Relaxed structures: Pm-3m KHgF3(110) on Fd-3m Si(110)

3 cells of KHgF3(110) on 4 of Si(110), with [1-11] along [1-10]; the film is strained by −1.7% and −1.7% in the plane and +2.3% along its normal. The learned potential PET-MAD placed the film on the substrate, for up to three pairs of terminations. DFT then relaxed up to 6 Å on each side of the interface, with the rest of the substrate held and the rest of the film rigid, and the same atoms of each slab alone.

The interface (63 F, 8 H, 21 Hg, 21 K and 96 Si atoms), relaxed in r2SCAN+rVV10:
209
Lattice="7.6806 0 0 0 10.862 0 0 0 60.48" pbc="T T F"
H 0.008 2.223 7.831
H 3.848 2.223 7.831
H 1.932 4.58 7.831
H 5.772 4.58 7.831
H 0.008 7.654 7.831
H 3.848 7.654 7.831
H 1.932 10.011 7.831
H 5.772 10.011 7.831
Si 1.927 0.02 9.047
Si 5.768 0.02 9.047
Si 0.008 1.355 9.048
Si 3.849 1.355 9.048
Si 1.927 5.451 9.047
Si 5.768 5.451 9.047
Si 0.008 6.786 9.048
Si 3.849 6.786 9.048
Si 0.006 2.723 10.947
Si 3.846 2.723 10.947
Si 1.927 4.077 10.946
Si 5.767 4.077 10.946
Si 0.006 8.154 10.947
Si 3.846 8.154 10.947
Si 1.927 9.508 10.946
Si 5.767 9.508 10.946
Si 1.922 0.004 12.861
Si 5.763 0.004 12.861
Si 0.004 1.359 12.86
Si 3.844 1.359 12.86
Si 1.922 5.435 12.861
Si 5.763 5.435 12.861
Si 0.004 6.79 12.86
Si 3.844 6.79 12.86
Si 0 2.716 14.774
Si 3.84 2.716 14.774
Si 1.92 4.073 14.774
Si 5.76 4.073 14.774
Si 0 8.146 14.774
Si 3.84 8.146 14.774
Si 1.92 9.504 14.774
Si 5.76 9.504 14.774
Si 1.92 0 16.694
Si 5.76 0 16.694
Si 0 1.358 16.694
Si 3.84 1.358 16.694
Si 1.92 5.431 16.694
Si 5.76 5.431 16.694
Si 0 6.789 16.694
Si 3.84 6.789 16.694
Si 0 2.716 18.614
Si 3.84 2.716 18.614
Si 1.92 4.073 18.614
Si 5.76 4.073 18.614
Si 0 8.146 18.614
Si 3.84 8.146 18.614
Si 1.92 9.504 18.614
Si 5.76 9.504 18.614
Si 1.92 0 20.535
Si 5.76 0 20.535
Si 0 1.358 20.535
Si 3.84 1.358 20.535
Si 1.92 5.431 20.535
Si 5.76 5.431 20.535
Si 0 6.789 20.535
Si 3.84 6.789 20.535
Si 0 2.716 22.455
Si 3.84 2.716 22.455
Si 1.92 4.073 22.455
Si 5.76 4.073 22.455
Si 0 8.146 22.455
Si 3.84 8.146 22.455
Si 1.92 9.504 22.455
Si 5.76 9.504 22.455
Si 1.92 0 24.375
Si 5.76 0 24.375
Si 0 1.358 24.375
Si 3.84 1.358 24.375
Si 1.92 5.431 24.375
Si 5.76 5.431 24.375
Si 0 6.789 24.375
Si 3.84 6.789 24.375
Si 0.003 2.719 26.297
Si 3.842 2.726 26.288
Si 1.922 4.086 26.327
Si 5.763 4.076 26.284
Si 0.002 8.141 26.289
Si 3.841 8.139 26.313
Si 1.921 9.49 26.267
Si 5.762 9.502 26.318
Si 5.785 5.506 28.143
Si 3.853 1.321 28.166
Si 7.676 1.299 28.176
Si 1.897 5.475 28.249
Si 1.932 10.826 28.183
Si 3.834 6.807 28.271
Si 0.012 6.88 28.261
Si 5.757 10.812 28.289
Si 7.674 2.736 30.014
Si 3.828 2.751 30.009
Si 5.767 4.092 29.982
Si 1.856 9.407 30.047
Si 1.904 4.061 30.146
Si 3.857 8.181 30.191
Si 5.851 9.441 30.222
Si 0.025 7.989 30.312
F 1.897 10.492 31.268
F 3.872 1.882 31.396
F 7.59 1.919 31.436
F 5.8 4.951 31.385
Hg 3.836 7.132 32.401
Hg 5.785 10.515 32.402
Hg 1.824 4.715 32.485
K 5.357 3.099 33.326
K 7.184 7.062 33.321
K 1.484 0.913 33.36
F 0.688 9.303 33.721
F 3.982 0.483 33.771
F 5.133 8.521 33.795
F 6.627 0.922 34.029
F 7.62 4.413 33.95
F 4.799 5.656 34
F 2.058 6.505 33.958
F 2.725 3.222 34.147
Hg 3.753 1.581 35.631
Hg 1.407 8.768 35.606
Hg 6.345 5.239 35.661
F 2.09 0.08 36.037
K 2.716 5.069 36.027
F 5.179 3.302 36.092
F 7.427 7.183 36.078
K 5.307 8.916 36.212
K 7.546 1.662 36.287
F 5.061 0.725 37.298
F 2.501 2.535 37.298
F 7.621 4.345 37.298
F 5.061 6.156 37.298
F 2.501 7.966 37.298
F 7.621 9.776 37.298
F 7.621 1.63 38.93
Hg 1.221 3.44 38.93
K 5.061 3.44 38.93
F 2.501 5.25 38.93
Hg 3.781 7.061 38.93
K 7.621 7.061 38.93
F 5.061 8.871 38.93
K 2.501 10.681 38.93
Hg 6.341 10.681 38.93
F 5.061 0.725 40.562
F 2.501 2.535 40.562
F 7.621 4.345 40.562
F 5.061 6.156 40.562
F 2.501 7.966 40.562
F 7.621 9.776 40.562
Hg 3.781 1.63 42.194
K 7.621 1.63 42.194
F 5.061 3.44 42.194
K 2.501 5.25 42.194
Hg 6.341 5.25 42.194
F 7.621 7.061 42.194
Hg 1.221 8.871 42.194
K 5.061 8.871 42.194
F 2.501 10.681 42.194
F 5.061 0.725 43.826
F 2.501 2.535 43.826
F 7.621 4.345 43.826
F 5.061 6.156 43.826
F 2.501 7.966 43.826
F 7.621 9.776 43.826
F 7.621 1.63 45.458
Hg 1.221 3.44 45.458
K 5.061 3.44 45.458
F 2.501 5.25 45.458
Hg 3.781 7.061 45.458
K 7.621 7.061 45.458
F 5.061 8.871 45.458
K 2.501 10.681 45.458
Hg 6.341 10.681 45.458
F 5.061 0.725 47.089
F 2.501 2.535 47.089
F 7.621 4.345 47.089
F 5.061 6.156 47.089
F 2.501 7.966 47.089
F 7.621 9.776 47.089
K 7.542 1.691 48.422
K 2.422 5.311 48.422
K 4.982 8.932 48.422
F 5.319 3.261 48.748
F 0.198 6.881 48.748
F 2.758 10.502 48.748
Hg 3.726 1.672 48.801
Hg 6.286 5.292 48.801
Hg 1.166 8.913 48.801
F 2.013 2.888 49.7
F 4.573 6.508 49.7
F 7.133 10.129 49.7
F 4.732 0.96 50.746
F 7.292 4.58 50.746
F 2.172 8.201 50.746
Hg 1.189 3.47 51.826
K 5.011 3.479 51.788
Hg 3.749 7.091 51.826
K 7.572 7.1 51.788
K 2.451 10.72 51.788
Hg 6.309 10.711 51.826
F 7.152 1.971 52.071
F 2.031 5.591 52.071
F 4.591 9.212 52.071
F 2.787 2.339 52.626
F 5.348 5.96 52.626
F 0.227 9.58 52.626

The strained slab of Pm-3m KHgF3(110) alone (63 F, 21 Hg and 21 K atoms), relaxed in r2SCAN+rVV10:
105
Lattice="7.6806 0 0 0 10.862 0 0 0 34.56" pbc="T T F"
F 5.193 6.032 6.814
F 0.373 9.671 6.88
F 2.864 2.272 7.069
F 7.12 2.033 7.302
F 4.881 9.213 7.731
Hg 6.452 10.822 7.717
K 5.038 3.544 7.782
Hg 3.716 6.986 7.838
K 2.602 10.63 7.872
Hg 1.285 3.304 7.989
K 7.192 7.445 7.979
F 2.095 7.964 8.647
F 2.882 4.846 8.74
F 7.4 4.584 8.757
F 5.118 1.144 9.151
F 1.628 1.667 9.689
F 5.209 6.782 9.675
F 7.225 9.766 9.711
F 3.06 10.207 10.615
Hg 3.624 1.614 10.754
Hg 6.381 5.246 10.786
Hg 1.284 8.897 10.774
F 0.303 6.866 10.97
K 7.185 1.486 11.099
F 5.065 3.415 11.072
K 5.212 8.891 11.204
K 2.615 5.331 11.263
F 5.056 0.716 12.454
F 2.495 2.526 12.454
F 7.616 4.336 12.454
F 5.056 6.147 12.454
F 2.495 7.957 12.454
F 7.616 9.767 12.454
F 7.616 1.621 14.086
Hg 1.215 3.431 14.086
K 5.056 3.431 14.086
F 2.495 5.241 14.086
Hg 3.775 7.052 14.086
K 7.616 7.052 14.086
F 5.056 8.862 14.086
K 2.495 10.672 14.086
Hg 6.336 10.672 14.086
F 5.056 0.716 15.718
F 2.495 2.526 15.718
F 7.616 4.336 15.718
F 5.056 6.147 15.718
F 2.495 7.957 15.718
F 7.616 9.767 15.718
Hg 3.775 1.621 17.35
K 7.616 1.621 17.35
F 5.056 3.431 17.35
K 2.495 5.241 17.35
Hg 6.336 5.241 17.35
F 7.616 7.052 17.35
Hg 1.215 8.862 17.35
K 5.056 8.862 17.35
F 2.495 10.672 17.35
F 5.056 0.716 18.982
F 2.495 2.526 18.982
F 7.616 4.336 18.982
F 5.056 6.147 18.982
F 2.495 7.957 18.982
F 7.616 9.767 18.982
F 7.616 1.621 20.614
Hg 1.215 3.431 20.614
K 5.056 3.431 20.614
F 2.495 5.241 20.614
Hg 3.775 7.052 20.614
K 7.616 7.052 20.614
F 5.056 8.862 20.614
K 2.495 10.672 20.614
Hg 6.336 10.672 20.614
F 5.056 0.716 22.246
F 2.495 2.526 22.246
F 7.616 4.336 22.246
F 5.056 6.147 22.246
F 2.495 7.957 22.246
F 7.616 9.767 22.246
K 7.537 1.682 23.578
K 2.416 5.302 23.578
K 4.977 8.923 23.578
F 5.313 3.252 23.904
F 0.193 6.872 23.904
F 2.753 10.493 23.904
Hg 3.72 1.663 23.957
Hg 6.28 5.283 23.957
Hg 1.16 8.904 23.957
F 2.007 2.878 24.857
F 4.567 6.499 24.857
F 7.128 10.12 24.857
F 4.726 0.95 25.903
F 7.287 4.571 25.903
F 2.166 8.192 25.903
K 5.006 3.47 26.944
K 7.566 7.091 26.944
K 2.446 10.711 26.944
Hg 1.183 3.461 26.982
Hg 3.744 7.082 26.982
Hg 6.304 10.702 26.982
F 7.146 1.962 27.228
F 2.026 5.582 27.228
F 4.586 9.203 27.228
F 2.782 2.33 27.782
F 5.342 5.95 27.782
F 0.222 9.571 27.782
